Relaxed surfaces of BaRhPdGe2 (F222)

Miller indices refer to the conventional cell with roughly a = 5.9 Å, b = 6.2 Å, c = 12.1 Å. A slab's termination, or an adsorbate's site, needn't be the most stable one. Unless it was free, the lattice is the bulk crystal's, which may come from another functional.

A (001) slab (4 Ba, 8 Ge, 4 Pd and 4 Rh atoms), relaxed in r2SCAN:
20
Lattice="5.8406 0 0 0 6.1508 0 0 0 28.0587" pbc="T T F"
Ba 0 0 8.217
Ge 0 3.075 9.618
Ge 2.92 0 9.674
Rh 1.458 1.555 10.94
Pd 4.375 1.561 10.947
Pd 1.465 4.59 10.947
Rh 4.382 4.596 10.94
Ge 0 0 12.165
Ge 2.92 3.075 12.192
Ba 2.92 0 14.026
Ba 0 3.075 14.033
Ge 0 0 15.867
Ge 2.92 3.075 15.894
Pd 1.455 1.514 17.112
Rh 4.379 1.521 17.118
Rh 1.462 4.63 17.118
Pd 4.386 4.636 17.112
Ge 2.92 0 18.441
Ge 0 3.075 18.385
Ba 2.92 3.075 19.842

A (001) slab with H added as an adsorbate (8 Ba, 16 Ge, 1 H, 8 Pd and 8 Rh atoms), relaxed in r2SCAN with the first 22 atoms held:
41
Lattice="5.8406 6.1508 0 -5.8406 6.1508 0 0 0 28.0587" pbc="T T F"
Ba 0 0 6.967
Ba 0 6.151 6.967
Ge 0 3.075 8.368
Ge -2.92 6.151 8.424
Ge 2.92 6.151 8.424
Ge 0 9.226 8.368
Pd -1.465 1.561 9.697
Rh 1.458 1.555 9.69
Rh -1.458 4.596 9.69
Pd 1.465 4.59 9.697
Pd -1.465 7.712 9.697
Rh 1.458 7.705 9.69
Rh -1.458 10.747 9.69
Pd 1.465 10.741 9.697
Ge 0 0 10.915
Ge -2.92 3.075 10.942
Ge 2.92 3.075 10.942
Ge 0 6.151 10.915
Ba 0 3.075 12.783
Ba -2.92 6.151 12.776
Ba 2.92 6.151 12.776
Ba 0 9.226 12.783
Ge 0.004 0.289 14.556
Ge -0.003 5.862 14.556
Ge 2.81 9.227 14.747
Ge -2.805 9.226 14.752
Rh -4.389 4.892 15.74
Pd 4.386 4.913 15.738
Rh -1.454 7.403 15.74
Pd 1.451 7.397 15.737
Rh -1.486 1.625 16.002
Pd 1.481 1.616 16.008
Pd -1.481 4.534 16.009
Rh 1.486 4.529 16.004
Ge -0.008 9.226 16.463
Ge -2.922 6.149 17.254
Ge 2.919 6.154 17.258
Ge 0 3.076 17.36
Ba -2.356 9.22 18.721
Ba 2.347 9.234 18.719
H -0.004 9.228 19.821

A (001) slab with H added as an adsorbate (8 Ba, 16 Ge, 1 H, 8 Pd and 8 Rh atoms), relaxed in r2SCAN with the first 22 atoms held:
41
Lattice="5.8406 6.1508 0 -5.8406 6.1508 0 0 0 28.0587" pbc="T T F"
Ba 0 0 6.967
Ba 0 6.151 6.967
Ge 0 3.075 8.368
Ge -2.92 6.151 8.424
Ge 2.92 6.151 8.424
Ge 0 9.226 8.368
Pd -1.465 1.561 9.697
Rh 1.458 1.555 9.69
Rh -1.458 4.596 9.69
Pd 1.465 4.59 9.697
Pd -1.465 7.712 9.697
Rh 1.458 7.705 9.69
Rh -1.458 10.747 9.69
Pd 1.465 10.741 9.697
Ge 0 0 10.915
Ge -2.92 3.075 10.942
Ge 2.92 3.075 10.942
Ge 0 6.151 10.915
Ba 0 3.075 12.783
Ba -2.92 6.151 12.776
Ba 2.92 6.151 12.776
Ba 0 9.226 12.783
Ge 0.001 6.193 14.598
Ge -0.001 12.26 14.598
Ge -2.914 3.074 14.658
Ge 2.914 3.077 14.658
Pd -1.466 4.687 15.846
Pd -4.375 7.615 15.846
Pd 4.388 4.621 15.882
Rh 1.474 4.676 15.862
Rh 4.367 7.625 15.862
Rh -1.457 7.691 15.884
Pd 1.452 7.681 15.882
Rh 1.457 10.761 15.884
Ge 0 3.075 16.955
Ge -2.92 6.151 17.211
Ge 2.92 6.151 17.213
Ge 0 9.226 17.181
Ba -2.853 3.076 18.595
Ba 2.853 3.075 18.595
H 0 3.075 18.664

A (001) slab with H added as an adsorbate (8 Ba, 16 Ge, 1 H, 8 Pd and 8 Rh atoms), relaxed in r2SCAN with the first 22 atoms held:
41
Lattice="5.8406 6.1508 0 -5.8406 6.1508 0 0 0 28.0587" pbc="T T F"
Ba 0 0 6.967
Ba 0 6.151 6.967
Ge 0 3.075 8.368
Ge -2.92 6.151 8.424
Ge 2.92 6.151 8.424
Ge 0 9.226 8.368
Pd -1.465 1.561 9.697
Rh 1.458 1.555 9.69
Rh -1.458 4.596 9.69
Pd 1.465 4.59 9.697
Pd -1.465 7.712 9.697
Rh 1.458 7.705 9.69
Rh -1.458 10.747 9.69
Pd 1.465 10.741 9.697
Ge 0 0 10.915
Ge -2.92 3.075 10.942
Ge 2.92 3.075 10.942
Ge 0 6.151 10.915
Ba 0 3.075 12.783
Ba -2.92 6.151 12.776
Ba 2.92 6.151 12.776
Ba 0 9.226 12.783
Ge -2.924 3.137 14.64
Ge 0.021 6.146 14.628
Ge 5.821 6.161 14.629
Ge -2.916 9.169 14.64
Pd 1.444 7.729 15.843
Pd -1.441 10.726 15.842
Rh -1.455 1.594 15.858
Rh 1.458 4.565 15.857
Rh -4.382 4.66 15.894
Pd -1.449 4.659 15.894
Pd -4.39 7.647 15.896
Rh -1.457 7.648 15.894
Ge 2.923 6.154 16.997
Ge 0.002 3.079 17.174
Ge -2.919 6.154 17.236
Ge 0.002 9.228 17.169
Ba 2.925 3.143 18.606
Ba 2.919 9.165 18.606
H 2.923 6.153 18.679

A (001) slab with CO added as an adsorbate (8 Ba, 1 C, 16 Ge, 1 O, 8 Pd and 8 Rh atoms), relaxed in r2SCAN with the first 22 atoms held:
42
Lattice="5.8406 6.1508 0 -5.8406 6.1508 0 0 0 28.0587" pbc="T T F"
Ba 0 0 6.967
Ba 0 6.151 6.967
Ge 0 3.075 8.368
Ge -2.92 6.151 8.424
Ge 2.92 6.151 8.424
Ge 0 9.226 8.368
Pd -1.465 1.561 9.697
Rh 1.458 1.555 9.69
Rh -1.458 4.596 9.69
Pd 1.465 4.59 9.697
Pd -1.465 7.712 9.697
Rh 1.458 7.705 9.69
Rh -1.458 10.747 9.69
Pd 1.465 10.741 9.697
Ge 0 0 10.915
Ge -2.92 3.075 10.942
Ge 2.92 3.075 10.942
Ge 0 6.151 10.915
Ba 0 3.075 12.783
Ba -2.92 6.151 12.776
Ba 2.92 6.151 12.776
Ba 0 9.226 12.783
Ge 0.001 0.012 14.618
Ge 0 6.135 14.599
Ge -2.909 9.231 14.667
Ge 2.913 9.218 14.653
Rh -4.374 4.64 15.865
Pd -1.458 4.631 15.863
Rh 1.459 4.627 15.884
Pd 4.388 4.655 15.879
Pd 1.457 7.638 15.863
Pd -4.388 7.676 15.875
Rh -1.461 7.653 15.873
Rh 4.381 7.677 15.88
Ge -0.007 3.087 17.149
Ge 0.004 9.219 17.086
Ge -2.922 6.144 17.186
Ge 2.92 6.148 17.207
Ba -2.866 9.201 18.664
Ba 2.865 9.235 18.651
C -0.258 9.83 19.654
O 0.736 10.057 20.247

A (001) slab with CO added as an adsorbate (8 Ba, 1 C, 16 Ge, 1 O, 8 Pd and 8 Rh atoms), relaxed in r2SCAN with the first 22 atoms held:
42
Lattice="5.8406 6.1508 0 -5.8406 6.1508 0 0 0 28.0587" pbc="T T F"
Ba 0 0 6.967
Ba 0 6.151 6.967
Ge 0 3.075 8.368
Ge -2.92 6.151 8.424
Ge 2.92 6.151 8.424
Ge 0 9.226 8.368
Pd -1.465 1.561 9.697
Rh 1.458 1.555 9.69
Rh -1.458 4.596 9.69
Pd 1.465 4.59 9.697
Pd -1.465 7.712 9.697
Rh 1.458 7.705 9.69
Rh -1.458 10.747 9.69
Pd 1.465 10.741 9.697
Ge 0 0 10.915
Ge -2.92 3.075 10.942
Ge 2.92 3.075 10.942
Ge 0 6.151 10.915
Ba 0 3.075 12.783
Ba -2.92 6.151 12.776
Ba 2.92 6.151 12.776
Ba 0 9.226 12.783
Ge -0.047 5.98 14.441
Ge -2.948 9.107 14.451
Ge -0.161 0.194 15.005
Ge -3.225 3.474 15.003
Pd 1.572 7.437 15.528
Pd -1.313 10.436 15.628
Rh 1.562 4.608 15.69
Rh -1.374 7.637 15.656
Rh -1.395 2.09 15.889
Pd 1.505 1.732 16.005
Pd -1.471 4.867 16.083
Ge 3.303 6.168 16.683
Rh -4.529 5.151 16.764
Ge 0.252 8.979 16.851
Ge 0.169 3.404 17.285
Ge -2.648 6.574 17.439
C 0.517 11.413 18.39
Ba 3.014 8.965 18.532
Ba 3.321 3.531 18.573
O -0.117 11.32 19.389

A (001) slab (8 Ba, 16 Ge, 8 Pd and 8 Rh atoms), relaxed in r2SCAN with the first 22 atoms held:
40
Lattice="5.8406 6.1508 0 -5.8406 6.1508 0 0 0 28.0587" pbc="T T F"
Ba 0 0 6.967
Ba 0 6.151 6.967
Ge 0 3.075 8.368
Ge -2.92 6.151 8.424
Ge 2.92 6.151 8.424
Ge 0 9.226 8.368
Pd -1.465 1.561 9.697
Rh 1.458 1.555 9.69
Rh -1.458 4.596 9.69
Pd 1.465 4.59 9.697
Pd -1.465 7.712 9.697
Rh 1.458 7.705 9.69
Rh -1.458 10.747 9.69
Pd 1.465 10.741 9.697
Ge 0 0 10.915
Ge -2.92 3.075 10.942
Ge 2.92 3.075 10.942
Ge 0 6.151 10.915
Ba 0 3.075 12.783
Ba -2.92 6.151 12.776
Ba 2.92 6.151 12.776
Ba 0 9.226 12.783
Ge 0.002 0.003 14.618
Ge -0.001 6.15 14.618
Ge -2.919 3.078 14.666
Ge 2.92 3.074 14.661
Rh -4.376 4.64 15.886
Pd -1.454 4.645 15.877
Rh 1.46 4.63 15.88
Pd 4.391 4.638 15.869
Pd -4.387 7.664 15.878
Rh -1.46 7.672 15.882
Pd 1.455 7.657 15.87
Rh 4.381 7.67 15.882
Ge -0.002 3.077 17.146
Ge 0.005 9.227 17.139
Ge -2.919 6.156 17.208
Ge 2.924 6.15 17.197
Ba -2.921 3.075 18.604
Ba 2.923 3.082 18.603
